Relaxed surfaces of CdCl2OH3F (P-3m1)

Miller indices refer to the conventional cell with roughly a = 3.9 Å, c = 17.7 Å. A slab's termination, or an adsorbate's site, needn't be the most stable one. Unless it was free, the lattice is the bulk crystal's, which may come from another functional.

A (0001) slab (2 Cd, 4 Cl, 2 F, 6 H and 2 O atoms), relaxed in r2SCAN+rVV10 with the first 3 atoms held:
16
Lattice="3.9654 0 0 -1.9827 3.4342 0 0 0 28.3557" pbc="T T F"
Cl 0 2.289 12.832
Cd 0 0 14.188
Cl 1.983 1.145 15.556
O 0 0 7.139
H 0 0.962 7.495
H -1.15 2.953 7.495
H 1.15 2.953 7.495
F 0 2.289 7.959
F 1.983 1.145 9.647
H 0.835 0.482 10.102
H 3.13 0.482 10.102
H 1.983 2.469 10.102
O 0 0 10.449
Cl 0 2.289 18.483
Cd 0 0 19.852
Cl 1.983 1.145 21.223

A (0001) slab (2 Cd, 4 Cl, 2 F, 6 H and 2 O atoms), relaxed in r2SCAN+rVV10:
16
Lattice="3.9654 0 0 -1.9827 3.4342 0 0 0 29.0543" pbc="T T F"
F 1.983 1.145 7.148
H 0.834 0.481 7.601
H 3.132 0.481 7.601
H 1.983 2.471 7.601
O 0 0 7.954
Cl 0 2.289 10.363
Cd 0 0 11.721
Cl 1.983 1.145 13.089
Cl 0 2.289 15.965
Cd 0 0 17.333
Cl 1.983 1.145 18.692
O 0 0 21.1
H 0 0.963 21.453
H -1.149 2.953 21.453
H 1.149 2.953 21.453
F 0 2.289 21.907

A (0001) slab (4 Cd, 8 Cl, 4 F, 12 H and 4 O atoms), relaxed in r2SCAN+rVV10 with the first 17 atoms held:
32
Lattice="3.9654 0 0 -1.9827 3.4342 0 0 0 44.6988" pbc="T T F"
Cd 0 0 14.188
Cl 1.983 1.145 15.556
Cl 0 2.289 18.442
Cd 0 0 19.81
Cl 1.983 1.145 21.166
O 0 0 23.533
H 0 0.965 23.881
H -1.147 2.952 23.881
H 1.147 2.952 23.881
F 0 2.289 24.336
F 1.983 1.145 26.005
H 0.835 0.482 26.46
H 3.13 0.482 26.46
H 1.983 2.469 26.46
O 0 0 26.808
Cl 0 2.289 29.175
Cd 0 0 30.531
O 0 0 7.139
H 0 0.962 7.495
H -1.15 2.953 7.495
H 1.15 2.953 7.495
F 0 2.289 7.959
F 1.983 1.145 9.647
H 0.835 0.482 10.102
H 3.13 0.482 10.102
H 1.983 2.469 10.102
O 0 0 10.449
Cl 0 2.289 12.832
Cl 1.983 1.145 31.899
Cl 0 2.289 34.826
Cd 0 0 36.195
Cl 1.983 1.145 37.566
